Computed properties of KLi2Ag2NBr2 (R-3m)

This crystal was modelled from NaLi4NBr2 (R-3m; itself a constructed crystal) by replacing Na by K, then replacing 50% of the Li by Ag in an ordered pattern.

r2SCAN: meta-GGA DFT (our DFT code), gave the structure
HSE06: hybrid DFT (our DFT code), at the r2SCAN geometry
PBEsol: plane-wave DFT (our DFT code), relaxed for itself

Computing times, on virtual CPUs of a shared Intel Xeon server
Method | k-points | One run
r2SCAN (our DFT code) | 11×11×11 | 2.6 min on 2 CPUs
r2SCAN (VASP) | 11×11×11 | not given
PBEsol (our DFT code) | 11×11×11 | 1.9 min on 2 CPUs
OFR2 (VASP) | 11×11×11 | not given
r2SCAN+SOC (our DFT code) | 11×11×11 | 4 min on 2 CPUs
HSE06 (our DFT code) | 10×10×10 | 2.1 min on 16 CPUs
M06-SX (VASP) | 4×4×4 | not given
One run is the wall time to compute the 8-atom cell from scratch, at fixed geometry with those k-points, plus any analysis of its bands, orbitals and charges, which differs between methods. Semilocal runs correct the energies, forces and stresses of M06-SX (VASP) for a coarse k-mesh, and a single run's time leaves them out.

A machine-learned potential finds that this structure, once disturbed, distorts and gains at least 89 meV per atom. The formation energy's elemental references include the Br2 molecule.

The crystal is trigonal (R-3m). Its primitive cell in fractional coordinates:
a, b, c = 3.886, 3.886, 12.56 Å; α, β, γ = 98.9°, 98.9°, 60°
Li 0.1722 0.1722 0.5166
Li 0.8278 0.8278 0.4834
Ag 0.4427 0.4427 0.3281
Ag 0.5573 0.5573 0.6719
N 0.5 0.5 0.5
K 0 0 0
Br 0.2729 0.2729 0.8188
Br 0.7271 0.7271 0.1812

K has 6 Br at 3.17 Å; Ag has 3 Br at 2.89 and 1 N at 2.12 Å.

Band gap (eV): r2SCAN gives 0.82, HSE06 gives 1.55, PBEsol gives 0.42
Formation energy (eV/atom): r2SCAN gives −0.598, PBEsol gives −0.501
Volume per atom (Å³): r2SCAN gives 20.20, PBEsol gives 19.58
Harmonic-mean electron mass (m_e): r2SCAN gives 0.300, HSE06 gives 0.306, PBEsol gives 0.220
Harmonic-mean hole mass (m_e): r2SCAN gives 1.36, HSE06 gives 1.37, PBEsol gives 0.93

In r2SCAN the gap is direct; the valence edge is mainly N p.

At 0 K, the machine-learned potential PET-OMat-S finds it unstable, with imaginary vibration at the zone centre (down to 106i cm⁻¹).